Relaxed structures from a DFT study of a vacancy of Sr in SrTiO3 (I4/mcm)

They can include metastable forms, forms that only their symmetry keeps from distorting, and reference structures, such as a clean host or a free molecule. Many lattices were held, and may come from another functional. Learned potentials proposed many of the starting structures, and made any amorphous part.

A supercell with the defect (78 O, 25 Sr and 26 Ti atoms, charge -1, net moment 1 μB), relaxed in HSE06:
129
Lattice="11.0356 -5.5178 0 8.2767 8.2767 3.913 -2.7588 2.759 11.7386" pbc="T T T"
Ti 11.03 -5.479 0.022
O 8.369 -2.695 1.899
O 5.474 -0.08 1.892
O 10.901 -0.099 1.902
Sr 8.243 0.029 1.933
O 2.799 2.7 1.904
Sr 11.059 -2.737 1.955
Sr 2.756 0.029 1.961
Sr 5.492 2.805 1.965
O 12.486 1.293 3.736
O 9.715 -4.107 3.847
O 1.425 1.291 3.799
O 6.977 1.279 3.787
O 6.953 6.813 3.793
O 9.715 6.917 3.848
Ti 8.199 -2.783 3.93
O 6.845 -1.478 3.856
O 12.329 -1.489 3.918
O 4.087 -1.356 3.922
Ti 10.929 -0.069 3.93
Ti 5.499 0.051 3.932
O 4.209 1.397 3.854
O 9.78 1.429 3.861
O 15.265 1.453 3.912
Ti 8.251 2.803 3.94
Ti 2.751 2.869 3.907
Ti 13.861 2.854 3.932
O 6.855 4.04 3.864
O 12.338 4.002 3.867
O 9.593 4.172 3.927
Ti 11.024 5.546 3.939
Ti 5.467 5.58 3.912
O 9.586 -1.336 3.98
O 4.125 4.126 3.984
O 15.112 4.193 3.985
O 8.211 -2.864 5.799
O 5.574 0.03 5.808
Sr 13.776 0.025 5.845
O 11.126 0.087 5.789
O 13.687 2.649 5.786
O 2.715 2.665 5.808
O 8.233 2.671 5.808
O 5.578 5.54 5.804
O 11.084 5.54 5.802
O 8.231 8.201 5.807
Sr 11.033 -2.778 5.891
Sr 2.759 0.023 5.879
Sr 8.235 0.014 5.897
Sr 5.509 2.789 5.871
Sr 10.991 2.792 5.909
Sr 16.583 2.769 5.877
Sr 8.254 5.542 5.868
Sr 13.764 5.556 5.884
O 15.225 4.063 7.647
O 9.696 -1.436 7.661
O 4.169 4.071 7.694
O 9.693 4.07 7.697
O 1.42 4.154 7.748
Ti 8.255 -2.763 7.843
O 6.936 -1.375 7.762
O 4.102 1.313 7.781
O 9.616 1.308 7.776
O 15.125 1.306 7.75
O 1.334 1.389 7.841
Ti 2.763 2.809 7.821
O 6.933 4.148 7.765
O 12.465 4.159 7.767
Ti 5.515 5.568 7.834
O 9.602 6.819 7.766
O 6.839 6.916 7.834
Ti 8.294 8.334 7.849
Ti 5.497 0.018 7.853
Ti 11.003 0.012 7.859
O 6.856 1.384 7.853
O 12.371 1.405 7.867
Ti 8.264 2.793 7.867
Ti 13.748 2.76 7.859
Ti 11.015 5.553 7.868
O 8.33 -2.726 9.714
O 5.455 -0.104 9.725
O 10.988 -0.094 9.711
O 2.798 2.789 9.715
O 8.327 2.797 9.716
O 13.866 2.794 9.705
O 5.463 5.445 9.713
O 10.981 5.447 9.711
O 8.317 8.299 9.722
Sr 8.279 0.015 9.782
Sr 2.765 0.05 9.763
Sr -0.005 2.781 9.793
Sr 5.526 2.795 9.79
Sr 11.019 2.782 9.832
Sr 2.759 5.53 9.783
Sr 8.276 5.539 9.796
Sr 13.766 5.528 9.802
Sr 5.499 8.274 9.813
O 1.438 1.277 11.613
O 6.941 1.305 11.582
O 12.478 1.294 11.577
O 9.657 1.354 11.625
O 12.426 4.125 11.628
O 6.931 6.828 11.615
O 12.445 6.846 11.593
O 6.841 -1.467 11.685
O 9.601 -1.367 11.749
O 4.2 1.405 11.672
O 1.332 4.053 11.682
O 6.853 4.058 11.68
O 4.087 4.153 11.75
O 9.584 4.194 11.718
O 4.181 6.903 11.679
O 9.697 6.914 11.676
O 6.863 9.592 11.688
Ti 5.551 0.083 11.761
Ti 11.019 0.092 11.804
Ti 2.735 2.807 11.75
Ti 8.323 2.811 11.812
Ti 13.727 2.783 11.814
O 15.147 4.148 11.755
Ti 11.043 5.514 11.817
Ti 5.514 5.555 11.761
Ti 8.291 8.29 11.77
O 13.834 2.691 13.641
O 5.57 5.532 13.635
O 11.115 5.647 13.644
O 8.234 8.189 13.635
Sr 8.283 5.518 13.702
Sr 13.797 5.517 13.691
Sr 5.508 8.289 13.698
